Relaxed structures from a DFT study of Ti substituting for Co at the coincidence interface of Si-terminated CoSi2(111) with Ta-terminated WC-type TaN(0001)

They can include metastable forms and reference structures, such as a clean host or a free molecule. Learned potentials proposed many of the starting structures, and made any amorphous part.

A periodic cell (Co34N36Si70Ta48Ti), relaxed in r2SCAN with the first 45 atoms held:
189
Lattice="9.3964 3.255 0 -7.5171 6.51 0 -0.1639 0.9145 26.5371" pbc="T T T"
Si 1.687 0.742 0.128
Si -0.131 4.011 0.103
Si 3.576 4.045 0.129
Si 7.318 3.988 0.099
Si -3.946 4.058 0.101
Si -2.024 7.272 0.135
Si 1.707 7.274 0.096
N 1.868 2.199 21.622
N -0.972 2.737 21.575
N 6.531 3.838 21.599
N 3.727 4.382 21.619
N 0.939 4.903 21.608
N -1.88 5.462 21.583
N -4.708 6.033 21.604
N 5.61 6.568 21.572
N -2.832 8.194 21.626
N 2.803 7.103 21.67
N -0.011 7.632 21.677
N 1.852 9.805 21.669
Ta 0.573 3.221 23.025
Ta 5.259 4.99 23.018
Ta -3.072 6.56 23.031
Ta -2.212 3.837 23.082
Ta 8.086 4.396 23.073
Ta 2.438 5.461 23.113
Ta -0.325 5.97 23.085
Ta -5.94 7.055 23.11
Ta 4.397 7.661 23.074
Ta -1.253 8.77 23.114
Ta 3.425 2.756 23.169
Ta 1.547 8.18 23.328
Si 5.187 3.729 25.204
Si 1.699 3.808 25.207
Si 3.328 7.011 25.234
Si -0.369 7.232 25.238
Si -4.138 7.261 25.209
Si 1.672 10.322 25.232
Si -2.219 3.852 25.54
Co -0.35 2.758 25.626
Co -2.204 6.015 25.647
Co 5.301 6.028 25.629
Co -5.937 5.936 25.697
Co 1.456 6.027 25.702
Co -0.284 9.345 25.703
Co 3.421 2.764 26.134
Si -0.085 1.888 1.578
Si -5.717 5.145 1.587
Si -1.945 5.15 1.579
Si 1.791 5.156 1.588
Si 5.552 5.16 1.573
Si -0.074 8.412 1.586
Si 3.727 1.918 1.796
Co -3.818 4.077 2.341
Co -0.064 4.061 2.349
Co 7.449 4.08 2.344
Co 1.815 7.328 2.349
Co 1.8 0.811 2.362
Co 3.696 4.119 2.388
Co -1.896 7.307 2.391
Si -1.933 2.996 3.148
Si -3.8 6.242 3.149
Si 1.811 9.499 3.143
Si 1.829 3.001 3.161
Si 5.605 3.005 3.166
Si -0.02 6.229 3.163
Si 3.715 6.282 3.158
Si 1.942 0.888 4.67
Si -3.707 4.137 4.654
Si 0.062 4.122 4.664
Si 7.571 4.14 4.661
Si 3.826 4.152 4.692
Si -1.802 7.386 4.688
Si 1.923 7.387 4.666
Co -1.82 3.068 5.443
Co -3.682 6.315 5.434
Co 1.956 9.569 5.43
Co 1.967 3.059 5.459
Co 5.713 3.053 5.46
Co 0.076 6.284 5.463
Co 3.821 6.333 5.451
Si 0.072 1.986 6.167
Si 3.855 1.988 6.24
Si -5.554 5.234 6.219
Si -1.782 5.228 6.248
Si 1.975 5.236 6.231
Si 5.712 5.236 6.198
Si 0.091 8.473 6.189
Si -3.574 6.351 7.639
Si -1.715 3.133 7.73
Si 5.819 3.092 7.743
Si 2.114 3.153 7.732
Si 0.176 6.322 7.743
Si 3.919 6.372 7.728
Si 2.064 9.629 7.702
Co 0.205 2.109 8.475
Co 5.798 5.275 8.519
Co 0.245 8.508 8.502
Co 3.975 2.006 8.619
Co -5.418 5.294 8.567
Co -1.713 5.306 8.631
Co 2.084 5.288 8.572
Si 7.725 4.203 9.117
Si -5.523 7.508 9.091
Si -3.55 4.094 9.285
Si 3.965 4.208 9.319
Si 0.192 4.264 9.339
Si 2.11 7.446 9.294
Si -1.519 7.51 9.326
Ti -3.534 6.422 10.223
Si 0.35 2.167 10.72
Si -5.421 5.138 10.832
Si 2.185 5.327 10.835
Si 5.974 5.311 10.793
Si 0.312 8.573 10.776
Si 4.203 2.212 10.9
Si -1.509 5.271 11.016
Co 7.944 4.24 11.331
Co 4.036 4.191 11.798
Co -1.566 7.499 11.809
Co 2.295 7.498 11.802
Co -3.404 4.198 11.869
Co 0.361 4.358 11.862
Si 2.099 3.071 12.185
Si 4.127 6.297 12.203
Si 0.416 6.585 12.219
Si -4.764 7.12 12.248
Si -1.442 2.974 12.265
Si 6.127 3.296 12.256
Si 2.125 9.709 12.31
Ta 2.387 5.418 14.151
Ta 8.039 4.325 14.267
Ta 5.214 4.876 14.298
Ta -3.211 6.503 14.329
Ta 4.279 7.657 14.344
Ta 3.393 2.712 14.357
Ta 0.493 3.272 14.354
Ta -2.336 3.84 14.419
Ta -0.477 5.943 14.413
Ta -6.03 7.099 14.441
Ta 1.478 8.116 14.365
Ta -1.326 8.611 14.436
N 1.814 2.209 15.84
N -1.033 2.718 15.816
N 6.491 3.808 15.797
N 3.684 4.358 15.763
N 0.864 4.882 15.793
N -4.771 5.992 15.845
N 5.528 6.532 15.822
N 2.73 7.055 15.786
N 1.79 9.768 15.822
N -1.981 5.436 15.876
N -0.066 7.582 15.865
N -2.899 8.136 15.852
Ta 5.254 4.904 17.245
Ta 2.44 5.442 17.23
Ta 3.381 2.737 17.268
Ta 0.563 3.273 17.262
Ta -2.265 3.81 17.277
Ta 8.074 4.356 17.254
Ta -0.374 5.982 17.287
Ta -3.201 6.532 17.281
Ta -6.021 7.075 17.289
Ta 4.311 7.613 17.264
Ta 1.499 8.151 17.284
Ta -1.316 8.699 17.287
N 1.831 2.196 18.725
N -0.994 2.73 18.712
N 6.524 3.825 18.712
N 3.7 4.37 18.707
N 0.898 4.908 18.711
N -1.928 5.451 18.724
N -4.754 5.993 18.723
N 5.576 6.537 18.712
N 2.762 7.077 18.725
N -0.044 7.62 18.744
N -2.872 8.17 18.728
N 1.822 9.784 18.735
Ta 3.409 2.748 20.187
Ta 0.594 3.285 20.16
Ta -2.23 3.83 20.159
Ta 8.101 4.365 20.173
Ta 5.281 4.915 20.153
Ta 2.472 5.461 20.178
Ta -0.337 6 20.184
Ta -3.166 6.548 20.169
Ta -5.991 7.085 20.19
Ta 4.342 7.635 20.175
Ta 1.531 8.17 20.232
Ta -1.287 8.712 20.191

A periodic cell (Co35N36Si70Ta48), relaxed in r2SCAN with the first 45 atoms held:
189
Lattice="9.3964 3.255 0 -7.5171 6.51 0 -0.1639 0.9145 26.5371" pbc="T T T"
Si 1.687 0.742 0.128
Si -0.131 4.011 0.103
Si 3.576 4.045 0.129
Si 7.318 3.988 0.099
Si -3.946 4.058 0.101
Si -2.024 7.272 0.135
Si 1.707 7.274 0.096
N 1.868 2.199 21.622
N -0.972 2.737 21.575
N 6.531 3.838 21.599
N 3.727 4.382 21.619
N 0.939 4.903 21.608
N -1.88 5.462 21.583
N -4.708 6.033 21.604
N 5.61 6.568 21.572
N -2.832 8.194 21.626
N 2.803 7.103 21.67
N -0.011 7.632 21.677
N 1.852 9.805 21.669
Ta 0.573 3.221 23.025
Ta 5.259 4.99 23.018
Ta -3.072 6.56 23.031
Ta -2.212 3.837 23.082
Ta 8.086 4.396 23.073
Ta 2.438 5.461 23.113
Ta -0.325 5.97 23.085
Ta -5.94 7.055 23.11
Ta 4.397 7.661 23.074
Ta -1.253 8.77 23.114
Ta 3.425 2.756 23.169
Ta 1.547 8.18 23.328
Si 5.187 3.729 25.204
Si 1.699 3.808 25.207
Si 3.328 7.011 25.234
Si -0.369 7.232 25.238
Si -4.138 7.261 25.209
Si 1.672 10.322 25.232
Si -2.219 3.852 25.54
Co -0.35 2.758 25.626
Co -2.204 6.015 25.647
Co 5.301 6.028 25.629
Co -5.937 5.936 25.697
Co 1.456 6.027 25.702
Co -0.284 9.345 25.703
Co 3.421 2.764 26.134
Si -0.105 1.889 1.579
Si -5.737 5.142 1.589
Si -1.964 5.149 1.581
Si 1.771 5.156 1.589
Si 5.533 5.159 1.574
Si -0.092 8.412 1.589
Si 3.695 1.918 1.796
Co -3.838 4.073 2.344
Co -0.087 4.063 2.35
Co 7.427 4.081 2.348
Co 1.77 0.807 2.368
Co 3.672 4.122 2.389
Co -1.922 7.309 2.393
Co 1.792 7.329 2.353
Si -3.83 6.241 3.14
Si -1.955 2.997 3.16
Si 1.802 3.002 3.163
Si 5.576 3.008 3.168
Si -0.046 6.232 3.17
Si 3.689 6.284 3.166
Si 1.783 9.5 3.156
Si 1.89 0.883 4.679
Si -3.749 4.135 4.661
Si 0.015 4.121 4.665
Si 7.523 4.142 4.669
Si 3.774 4.158 4.694
Si -1.852 7.389 4.693
Si 1.871 7.384 4.671
Co -3.732 6.315 5.419
Co 1.9 9.564 5.447
Co -1.86 3.07 5.463
Co 1.914 3.058 5.461
Co 5.657 3.06 5.46
Co 0.02 6.283 5.474
Co 3.772 6.338 5.463
Si 0.026 1.982 6.191
Si 3.8 1.981 6.231
Si -5.6 5.244 6.218
Si 1.918 5.237 6.226
Si 5.662 5.241 6.211
Si 0.027 8.475 6.2
Si -1.848 5.236 6.25
Si -3.632 6.367 7.648
Si -1.805 3.139 7.749
Si 2.024 3.147 7.73
Si 5.743 3.088 7.744
Si 3.854 6.384 7.74
Si 1.989 9.633 7.72
Si 0.089 6.329 7.755
Co 0.118 2.112 8.509
Co 5.715 5.271 8.528
Co 0.156 8.504 8.513
Co 3.889 1.987 8.598
Co -5.457 5.33 8.569
Co -1.826 5.329 8.65
Co 2.005 5.289 8.558
Si 1.945 1.009 9.105
Si 7.636 4.197 9.12
Si -3.629 4.131 9.314
Si 3.879 4.207 9.323
Si -1.672 7.5 9.336
Si 2.029 7.451 9.283
Si 0.11 4.273 9.36
Co -3.709 6.476 10.196
Si 0.257 2.166 10.745
Si 4.029 2.189 10.829
Si -5.488 5.148 10.771
Si 2.082 5.327 10.831
Si 5.868 5.324 10.791
Si 0.189 8.576 10.766
Si -1.645 5.295 10.941
Co 7.827 4.236 11.341
Co 2.163 7.502 11.707
Co 3.943 4.203 11.801
Co -3.522 4.339 11.835
Co -1.841 7.45 11.811
Co 0.272 4.374 11.87
Si -1.554 2.993 12.241
Si 2.019 2.985 12.169
Si 5.985 3.266 12.232
Si 4.038 6.332 12.18
Si 0.261 6.631 12.213
Si -4.468 6.795 12.29
Si 2.107 9.713 12.257
Ta 8.037 4.326 14.25
Ta 2.398 5.415 14.161
Ta 3.416 2.702 14.328
Ta 0.505 3.262 14.347
Ta 5.215 4.878 14.286
Ta 4.297 7.658 14.338
Ta 1.488 8.119 14.346
Ta -2.32 3.845 14.436
Ta -0.447 5.934 14.438
Ta -3.159 6.488 14.394
Ta -6.006 7.109 14.384
Ta -1.3 8.608 14.43
N 3.689 4.351 15.749
N 1.829 2.209 15.819
N -1.023 2.715 15.813
N 6.499 3.807 15.788
N 0.877 4.874 15.803
N -4.763 5.995 15.842
N 5.537 6.53 15.823
N 2.743 7.052 15.779
N 1.81 9.773 15.795
N -1.958 5.429 15.905
N -0.046 7.584 15.866
N -2.876 8.144 15.863
Ta 8.085 4.354 17.245
Ta 5.262 4.902 17.24
Ta 2.45 5.44 17.229
Ta 3.39 2.736 17.26
Ta 0.573 3.269 17.258
Ta -2.256 3.806 17.284
Ta -0.361 5.981 17.296
Ta -3.192 6.533 17.293
Ta -6.012 7.074 17.271
Ta 4.318 7.612 17.261
Ta 1.512 8.153 17.275
Ta -1.305 8.7 17.287
N 1.838 2.194 18.719
N -0.986 2.728 18.711
N 6.531 3.825 18.709
N 3.707 4.368 18.704
N 0.906 4.906 18.712
N -1.92 5.449 18.73
N -4.751 5.994 18.721
N 5.581 6.535 18.712
N 2.769 7.077 18.722
N -0.035 7.622 18.744
N -2.865 8.171 18.729
N 1.83 9.785 18.727
Ta 3.412 2.748 20.184
Ta 0.598 3.284 20.159
Ta -2.226 3.828 20.16
Ta 8.105 4.364 20.17
Ta 5.284 4.914 20.151
Ta 2.476 5.46 20.177
Ta -0.333 6 20.186
Ta -3.163 6.548 20.17
Ta -5.988 7.085 20.186
Ta 4.345 7.635 20.174
Ta 1.535 8.17 20.229
Ta -1.283 8.712 20.191

A slab (Co34N36Si70Ta48Ti), relaxed in r2SCAN with the first 45 atoms held:
189
Lattice="9.3964 3.255 0 -7.5171 6.51 0 0 0 37.41" pbc="T T F"
N -0.974 2.744 13.722
N -3.788 3.32 13.722
N 6.529 3.841 13.749
N 0.934 4.908 13.749
N -1.882 5.469 13.722
N -4.71 6.039 13.749
N -0.03 0.044 13.817
N 4.682 1.687 13.768
N 1.865 2.205 13.768
N 3.722 4.386 13.768
N 2.799 7.108 13.817
N -0.016 7.635 13.817
Ta -1.312 1.146 15.223
Ta 0.571 3.227 15.17
Ta -2.215 3.844 15.227
Ta -5.002 4.412 15.223
Ta 5.255 4.995 15.17
Ta -0.329 5.974 15.223
Ta -3.073 6.565 15.17
Ta 1.574 0.55 15.258
Ta 6.261 2.263 15.258
Ta 3.423 2.759 15.314
Ta 2.434 5.465 15.258
Ta 1.544 8.184 15.473
Si -0.207 0.553 17.38
Si 5.188 3.728 17.352
Si 1.702 3.803 17.352
Si 3.328 7.006 17.38
Si -0.368 7.228 17.38
Si -4.138 7.257 17.352
Si -2.215 3.844 17.686
Co -0.345 2.753 17.779
Co 7.234 2.831 17.846
Co -5.937 5.933 17.846
Co -2.204 6.009 17.779
Co 1.456 6.023 17.846
Co 5.302 6.026 17.779
Co 3.423 2.759 18.279
Si 1.526 1.652 18.813
Si -0.294 4.922 18.784
Si 7.155 4.897 18.784
Si -4.108 4.968 18.784
Si 3.413 4.956 18.813
Si -2.187 8.18 18.813
Si 1.544 8.184 18.778
Ti -0.626 4.389 4.432
Ta 1.547 0.591 6.495
Ta -1.274 1.135 6.478
Ta 6.247 2.218 6.495
Ta 3.421 2.755 6.493
Ta 0.628 3.281 6.54
Ta -2.242 3.835 6.534
Ta -5.035 4.382 6.493
Ta 5.299 4.934 6.491
Ta 2.478 5.471 6.478
Ta -0.329 6.046 6.541
Ta -3.151 6.554 6.476
Ta 1.539 8.187 6.5
N -0.021 0.044 7.972
N 4.677 1.677 7.968
N 1.876 2.2 7.991
N -0.963 2.752 7.979
N -3.805 3.295 7.987
N 6.554 3.843 7.968
N 3.736 4.386 7.967
N 0.924 4.932 7.982
N -1.906 5.477 7.98
N -4.723 6.015 7.968
N 2.795 7.102 7.972
N -0.016 7.667 7.995
Ta 1.544 0.587 9.411
Ta -1.275 1.13 9.405
Ta 6.242 2.219 9.412
Ta 3.425 2.759 9.409
Ta 0.607 3.3 9.414
Ta -2.217 3.844 9.409
Ta -5.038 4.388 9.408
Ta 5.3 4.928 9.404
Ta 2.483 5.473 9.408
Ta -0.333 6.018 9.418
Ta -3.154 6.558 9.401
Ta 1.545 8.186 9.423
N -0.024 0.042 10.878
N 4.677 1.678 10.864
N 1.862 2.212 10.867
N -0.964 2.754 10.86
N -3.786 3.305 10.858
N 6.555 3.842 10.86
N 3.732 4.386 10.864
N 0.921 4.93 10.864
N -1.897 5.473 10.86
N -4.722 6.017 10.86
N 2.793 7.103 10.878
N -0.016 7.645 10.881
Ta 1.541 0.588 12.331
Ta -1.28 1.122 12.32
Ta 6.244 2.214 12.331
Ta 3.423 2.759 12.331
Ta 0.608 3.297 12.306
Ta -2.215 3.844 12.301
Ta -5.039 4.396 12.32
Ta 5.297 4.929 12.304
Ta 2.485 5.475 12.331
Ta -0.325 6.015 12.322
Ta -3.152 6.562 12.304
Ta 1.544 8.184 12.375
Si -0.339 2.75 20.259
Si 7.19 2.763 20.269
Si -5.971 6.006 20.269
Si -2.202 6.014 20.259
Si 1.538 6.019 20.268
Si 5.298 6.024 20.26
Si 3.424 2.76 20.471
Co -4.085 4.933 21.032
Co -0.336 4.921 21.028
Co 7.178 4.934 21.031
Co 1.545 8.185 21.038
Co 1.509 1.653 21.071
Co 3.423 4.972 21.07
Co -2.179 8.163 21.069
Si -0.361 0.578 21.847
Si -2.213 3.844 21.831
Si 1.537 3.847 21.842
Si 5.309 3.849 21.84
Si -4.092 7.091 21.847
Si -0.311 7.08 21.842
Si 3.428 7.129 21.848
Si -0.332 4.927 23.349
Si 1.548 1.673 23.381
Si -4.09 4.928 23.357
Si 3.427 4.935 23.377
Si 7.182 4.932 23.352
Si -2.205 8.182 23.377
Si 1.545 8.189 23.363
Co -0.338 0.595 24.14
Co -2.21 3.843 24.123
Co 1.547 3.847 24.13
Co 5.307 3.845 24.125
Co -4.085 7.094 24.139
Co -0.328 7.091 24.131
Co 3.422 7.107 24.142
Si -0.333 2.762 24.897
Si 3.427 2.757 24.892
Si 7.183 2.756 24.887
Si -5.973 6.018 24.891
Si -2.209 6.009 24.897
Si 1.549 6.014 24.902
Si 5.304 6.016 24.883
Si -0.332 0.604 26.446
Si -2.218 3.845 26.418
Si 1.553 3.834 26.419
Si 5.308 3.842 26.428
Si -4.073 7.09 26.443
Si -0.32 7.102 26.422
Si 3.415 7.092 26.446
Co -0.337 2.782 27.213
Co 3.428 2.757 27.193
Co 7.187 2.753 27.189
Co -5.968 6.015 27.187
Co -2.181 6.005 27.214
Co 1.534 5.992 27.216
Co 5.308 6.014 27.187
Si 1.546 1.665 27.964
Si -4.092 4.936 27.957
Si -0.327 4.925 27.983
Si 3.44 4.925 27.966
Si 7.183 4.917 27.959
Si -2.214 8.189 27.964
Si 1.559 8.181 27.962
Si 3.44 2.748 29.484
Si -0.341 2.802 29.498
Si 7.191 2.768 29.484
Si -5.966 6.012 29.49
Si -2.163 6.006 29.496
Si 1.521 5.977 29.498
Si 5.296 6.006 29.483
Co 1.488 1.69 30.257
Co 3.405 4.943 30.261
Co 7.215 4.939 30.252
Co -4.036 4.971 30.25
Co 1.566 8.116 30.255
Co -2.208 8.151 30.259
Si -0.338 0.513 30.89
Si -2.314 3.781 30.908
Si 1.658 3.775 30.916
Si 5.309 3.841 30.898
Si -4.146 7.142 30.892
Si 3.5 7.127 30.891
Si -0.325 7.221 30.916

A slab (Co34N36Si70Ta48Ti), relaxed in r2SCAN with the first 45 atoms held:
189
Lattice="9.3964 3.255 0 -7.5171 6.51 0 0 0 37.41" pbc="T T F"
N -0.974 2.744 13.722
N -3.788 3.32 13.722
N 6.529 3.841 13.749
N 0.934 4.908 13.749
N -1.882 5.469 13.722
N -4.71 6.039 13.749
N -0.03 0.044 13.817
N 4.682 1.687 13.768
N 1.865 2.205 13.768
N 3.722 4.386 13.768
N 2.799 7.108 13.817
N -0.016 7.635 13.817
Ta -1.312 1.146 15.223
Ta 0.571 3.227 15.17
Ta -2.215 3.844 15.227
Ta -5.002 4.412 15.223
Ta 5.255 4.995 15.17
Ta -0.329 5.974 15.223
Ta -3.073 6.565 15.17
Ta 1.574 0.55 15.258
Ta 6.261 2.263 15.258
Ta 3.423 2.759 15.314
Ta 2.434 5.465 15.258
Ta 1.544 8.184 15.473
Si -0.207 0.553 17.38
Si 5.188 3.728 17.352
Si 1.702 3.803 17.352
Si 3.328 7.006 17.38
Si -0.368 7.228 17.38
Si -4.138 7.257 17.352
Si -2.215 3.844 17.686
Co -0.345 2.753 17.779
Co 7.234 2.831 17.846
Co -5.937 5.933 17.846
Co -2.204 6.009 17.779
Co 1.456 6.023 17.846
Co 5.302 6.026 17.779
Co 3.423 2.759 18.279
Si 1.526 1.652 18.813
Si -0.294 4.922 18.784
Si 7.155 4.897 18.784
Si -4.108 4.968 18.784
Si 3.413 4.956 18.813
Si -2.187 8.18 18.813
Si 1.544 8.184 18.778
Ta 1.543 0.589 6.506
Ta -1.275 1.131 6.505
Ta 6.243 2.217 6.506
Ta 3.423 2.76 6.504
Ta 0.605 3.302 6.502
Ta -2.215 3.845 6.5
Ta -5.035 4.388 6.505
Ta 5.302 4.929 6.502
Ta 2.483 5.473 6.506
Ta -0.335 6.016 6.505
Ta -3.155 6.558 6.502
Ta 1.544 8.185 6.511
N -0.022 0.045 7.985
N 4.677 1.676 7.98
N 1.858 2.216 7.98
N -0.962 2.758 7.977
N -3.782 3.303 7.977
N 6.555 3.844 7.98
N 3.735 4.387 7.98
N 0.918 4.93 7.98
N -1.9 5.473 7.977
N -4.721 6.015 7.98
N 2.795 7.101 7.985
N -0.02 7.643 7.985
Ta 1.543 0.589 9.412
Ta -1.275 1.13 9.409
Ta 6.243 2.216 9.412
Ta 3.423 2.759 9.409
Ta 0.605 3.301 9.405
Ta -2.215 3.844 9.401
Ta -5.036 4.388 9.409
Ta 5.301 4.929 9.405
Ta 2.483 5.473 9.412
Ta -0.334 6.016 9.409
Ta -3.154 6.558 9.405
Ta 1.544 8.184 9.424
N -0.024 0.041 10.88
N 4.678 1.679 10.866
N 1.86 2.213 10.866
N -0.964 2.755 10.858
N -3.784 3.306 10.857
N 6.554 3.842 10.863
N 3.732 4.386 10.866
N 0.92 4.93 10.862
N -1.896 5.473 10.858
N -4.722 6.017 10.863
N 2.793 7.104 10.88
N -0.017 7.643 10.88
Ta 1.541 0.589 12.331
Ta -1.28 1.123 12.32
Ta 6.244 2.214 12.331
Ta 3.423 2.759 12.331
Ta 0.607 3.297 12.304
Ta -2.215 3.844 12.299
Ta -5.039 4.396 12.32
Ta 5.297 4.929 12.304
Ta 2.485 5.475 12.331
Ta -0.325 6.014 12.321
Ta -3.152 6.562 12.304
Ta 1.544 8.184 12.376
Si -0.34 2.745 20.258
Si 7.188 2.762 20.27
Si -5.972 6.007 20.268
Si -2.203 6.013 20.259
Si 1.54 6.018 20.27
Si 5.298 6.022 20.26
Si 3.421 2.759 20.473
Co -4.086 4.932 21.03
Co -0.335 4.917 21.025
Co 7.175 4.931 21.031
Co 1.546 8.187 21.036
Co 1.507 1.652 21.072
Co 3.423 4.97 21.071
Co -2.183 8.163 21.067
Si -2.215 3.841 21.825
Si 1.536 3.844 21.845
Si 5.306 3.848 21.845
Si -4.095 7.09 21.845
Si -0.311 7.079 21.823
Si 3.427 7.129 21.84
Si -0.364 0.58 21.855
Si -0.329 4.919 23.347
Si 1.535 1.669 23.382
Si -4.091 4.929 23.352
Si 3.424 4.931 23.38
Si 7.178 4.925 23.355
Si -2.217 8.18 23.377
Si 1.548 8.195 23.361
Co -2.21 3.835 24.114
Co 1.547 3.835 24.137
Co 5.302 3.838 24.136
Co -4.103 7.097 24.137
Co -0.328 7.092 24.1
Co 3.427 7.107 24.13
Co -0.347 0.598 24.157
Si 7.179 2.744 24.896
Si -0.338 2.765 24.92
Si 3.423 2.753 24.917
Si -5.981 6.014 24.909
Si -2.211 6.009 24.859
Si 1.547 6.011 24.879
Si 5.305 6.012 24.885
Si -2.222 3.843 26.414
Si 1.564 3.829 26.435
Si 5.308 3.831 26.434
Si -4.116 7.091 26.436
Si -0.326 7.081 26.395
Si 3.421 7.092 26.429
Si -0.336 0.613 26.462
Co -2.214 6.014 27.14
Co 3.433 2.74 27.236
Co 7.188 2.726 27.197
Co -5.99 5.999 27.224
Co 1.545 5.997 27.173
Co 5.301 6.011 27.194
Co -0.337 2.819 27.252
Si 7.188 4.926 27.938
Si 1.529 1.668 27.982
Si -4.095 4.925 27.964
Si 3.433 4.911 27.968
Si -2.21 8.174 27.987
Si 1.544 8.155 27.997
Si -0.339 4.984 28.081
Si 7.192 2.728 29.446
Si -2.26 6.029 29.358
Si 1.614 5.97 29.412
Si 3.43 2.718 29.536
Si -5.988 5.965 29.525
Si 5.321 6.007 29.483
Si -0.349 2.88 29.567
Co 7.194 4.876 30.203
Co 1.483 1.642 30.255
Co -4.012 4.947 30.292
Co 3.443 4.906 30.278
Co 1.538 8.045 30.357
Co -2.187 8.082 30.356
Si -0.361 0.518 30.869
Si 5.331 3.811 30.888
Ti -0.373 5.394 30.903
Si -4.193 7.11 30.905
Si 3.544 7.089 30.915
Si -2.283 3.671 31
Si 1.606 3.737 30.981
Si -0.325 7.888 31.492

A slab (Co34N36Si70Ta48Ti), relaxed in r2SCAN with the first 45 atoms held:
189
Lattice="9.3964 3.255 0 -7.5171 6.51 0 0 0 37.41" pbc="T T F"
N -0.974 2.744 13.722
N -3.788 3.32 13.722
N 6.529 3.841 13.749
N 0.934 4.908 13.749
N -1.882 5.469 13.722
N -4.71 6.039 13.749
N -0.03 0.044 13.817
N 4.682 1.687 13.768
N 1.865 2.205 13.768
N 3.722 4.386 13.768
N 2.799 7.108 13.817
N -0.016 7.635 13.817
Ta -1.312 1.146 15.223
Ta 0.571 3.227 15.17
Ta -2.215 3.844 15.227
Ta -5.002 4.412 15.223
Ta 5.255 4.995 15.17
Ta -0.329 5.974 15.223
Ta -3.073 6.565 15.17
Ta 1.574 0.55 15.258
Ta 6.261 2.263 15.258
Ta 3.423 2.759 15.314
Ta 2.434 5.465 15.258
Ta 1.544 8.184 15.473
Si -0.207 0.553 17.38
Si 5.188 3.728 17.352
Si 1.702 3.803 17.352
Si 3.328 7.006 17.38
Si -0.368 7.228 17.38
Si -4.138 7.257 17.352
Si -2.215 3.844 17.686
Co -0.345 2.753 17.779
Co 7.234 2.831 17.846
Co -5.937 5.933 17.846
Co -2.204 6.009 17.779
Co 1.456 6.023 17.846
Co 5.302 6.026 17.779
Co 3.423 2.759 18.279
Si 1.526 1.652 18.813
Si -0.294 4.922 18.784
Si 7.155 4.897 18.784
Si -4.108 4.968 18.784
Si 3.413 4.956 18.813
Si -2.187 8.18 18.813
Si 1.544 8.184 18.778
Ta 1.543 0.589 6.506
Ta -1.275 1.131 6.505
Ta 6.243 2.217 6.506
Ta 3.423 2.76 6.504
Ta 0.604 3.302 6.502
Ta -2.215 3.845 6.5
Ta -5.035 4.388 6.505
Ta 5.302 4.929 6.502
Ta 2.483 5.473 6.506
Ta -0.335 6.016 6.505
Ta -3.155 6.558 6.502
Ta 1.544 8.185 6.511
N -0.022 0.045 7.984
N 4.676 1.676 7.98
N 1.858 2.216 7.98
N -0.962 2.758 7.977
N -3.782 3.303 7.977
N 6.555 3.844 7.98
N 3.735 4.387 7.98
N 0.918 4.93 7.98
N -1.901 5.473 7.977
N -4.722 6.015 7.98
N 2.795 7.101 7.984
N -0.02 7.643 7.984
Ta 1.543 0.589 9.412
Ta -1.275 1.13 9.409
Ta 6.243 2.216 9.412
Ta 3.423 2.759 9.409
Ta 0.605 3.301 9.405
Ta -2.215 3.844 9.4
Ta -5.036 4.388 9.409
Ta 5.301 4.929 9.405
Ta 2.483 5.473 9.412
Ta -0.334 6.016 9.409
Ta -3.154 6.558 9.405
Ta 1.544 8.184 9.424
N -0.024 0.041 10.88
N 4.678 1.679 10.866
N 1.86 2.213 10.866
N -0.964 2.755 10.858
N -3.784 3.306 10.857
N 6.554 3.842 10.863
N 3.732 4.386 10.866
N 0.92 4.93 10.862
N -1.897 5.473 10.857
N -4.722 6.017 10.863
N 2.793 7.104 10.88
N -0.017 7.643 10.88
Ta 1.541 0.589 12.331
Ta -1.28 1.123 12.32
Ta 6.244 2.214 12.331
Ta 3.423 2.759 12.331
Ta 0.607 3.297 12.304
Ta -2.215 3.844 12.299
Ta -5.039 4.396 12.32
Ta 5.297 4.929 12.304
Ta 2.485 5.475 12.331
Ta -0.325 6.014 12.321
Ta -3.152 6.562 12.304
Ta 1.544 8.184 12.376
Si -0.341 2.751 20.259
Si 7.192 2.765 20.27
Si -5.971 6.007 20.268
Si -2.204 6.014 20.258
Si 1.538 6.017 20.271
Si 5.298 6.022 20.259
Si 3.426 2.762 20.476
Co -4.086 4.927 21.026
Co -0.339 4.923 21.036
Co 7.175 4.935 21.035
Co 1.548 8.184 21.04
Co 1.508 1.657 21.06
Co 3.423 4.969 21.073
Co -2.176 8.167 21.063
Si -0.363 0.58 21.842
Si -2.217 3.843 21.839
Si 1.535 3.847 21.847
Si 5.309 3.851 21.849
Si -4.092 7.09 21.827
Si -0.311 7.084 21.847
Si 3.43 7.129 21.849
Si -4.086 4.929 23.341
Si 1.543 1.68 23.361
Si -0.327 4.926 23.359
Si 3.429 4.943 23.384
Si 7.179 4.929 23.361
Si -2.2 8.179 23.365
Si 1.543 8.186 23.363
Co -0.33 0.595 24.135
Co -2.212 3.848 24.142
Co 1.553 3.844 24.143
Co 5.297 3.832 24.147
Co -4.09 7.1 24.101
Co -0.33 7.091 24.143
Co 3.43 7.12 24.149
Si -0.336 2.764 24.9
Si 3.423 2.767 24.93
Si 7.191 2.76 24.898
Si -5.981 6.015 24.925
Si -2.198 6.006 24.919
Si 1.553 6.016 24.909
Si 5.306 6.009 24.89
Si -4.087 7.096 26.288
Si -0.322 0.586 26.426
Si -2.199 3.85 26.444
Si 5.3 3.832 26.442
Si 1.575 3.858 26.433
Si -0.321 7.08 26.44
Si 3.417 7.11 26.445
Co -0.333 2.78 27.215
Co 7.229 2.763 27.203
Co 1.557 6.015 27.222
Co 5.304 5.979 27.193
Co 3.422 2.713 27.279
Co -5.942 6.04 27.268
Co -2.243 6.037 27.265
Si 1.428 1.739 27.959
Si -4.101 4.773 27.954
Si -0.317 4.937 27.982
Si 3.436 4.919 27.994
Si 7.19 4.933 27.977
Si 1.56 8.173 27.999
Si -2.07 8.268 27.968
Ti -4.074 7.092 28.793
Si -0.282 2.734 29.544
Si 7.18 2.755 29.535
Si 1.565 6.019 29.525
Si 5.32 6.029 29.531
Si 3.419 2.887 29.629
Si -2.05 5.93 29.58
Si -6.099 5.968 29.614
Co -0.289 4.869 30.312
Co 3.465 4.943 30.317
Co -4.115 4.995 30.317
Co 7.218 4.961 30.275
Co -2.25 8.169 30.332
Co 1.529 8.181 30.327
Si -2.244 3.843 30.936
Si 5.379 3.875 30.94
Si -0.449 0.551 30.978
Si 1.577 3.977 31.016
Si -0.311 7.088 30.968
Si 3.426 7.065 30.965
Si -3.631 6.841 31.446
